Relaxed structures from a DFT study of a free-standing (011) film of 8 cation layers cut from polar orthorhombic (Pca21) HfO2; polar axis c, with 1 × (F⁻ added on the positive face and O replaced by F on the negative face) per 37 Å² cell

They can include metastable forms, forms that only their symmetry keeps from distorting, and reference structures, such as a clean host or a free molecule. Many lattices were held, and may come from another functional. Learned potentials proposed many of the starting structures, and made any amorphous part.

A film (2 F, 16 Hf and 31 O atoms), relaxed in r2SCAN+rVV10:
49
Lattice="5.2247 0 0 0 7.1084 0 0 0 28.9" pbc="T T F"
F 5.199 6.712 6.985
O 4.021 1.731 8.687
Hf 0.127 0.158 8.799
O 1.337 1.814 8.774
O 3.532 4.401 9.198
O 0.874 5.257 9.183
Hf 0.014 3.379 9.259
Hf 2.756 1.665 10.312
O 3.931 6.92 10.33
Hf 2.447 5.344 10.527
O 1.314 0.154 10.672
O 4.456 2.681 11.004
O 1.65 3.366 10.958
O 3.865 5.11 12.175
Hf 5.025 7.026 12.229
O 3.233 0.959 12.511
Hf 0.177 3.595 12.542
O 1.262 5.432 12.47
O 0.667 1.554 13.093
O 3.973 3.341 14.02
Hf 2.794 5.219 14.03
Hf 2.444 1.724 14.185
O 1.396 3.638 14.291
O 4.558 6.36 14.26
O 1.947 6.867 14.854
O 3.84 1.555 15.784
Hf 5.037 3.4 15.902
Hf 0.162 7.086 15.954
O 1.219 1.836 16.07
O 3.282 4.58 16.059
O 0.661 5.104 16.586
O 3.98 6.86 17.528
Hf 2.766 1.651 17.612
Hf 2.409 5.258 17.726
O 1.371 0.043 17.856
O 4.511 2.832 17.892
O 1.883 3.309 18.387
O 3.798 5.109 19.337
Hf 5.043 6.92 19.335
O 3.326 1.022 19.572
O 1.194 5.363 19.644
Hf 0.081 3.497 19.725
O 0.671 1.497 20.112
Hf 2.677 5.131 21.099
Hf 2.386 1.689 21.17
O 3.848 3.268 21.174
F 4.609 6.22 21.314
O 1.403 3.563 21.443
O 2.247 6.949 21.915
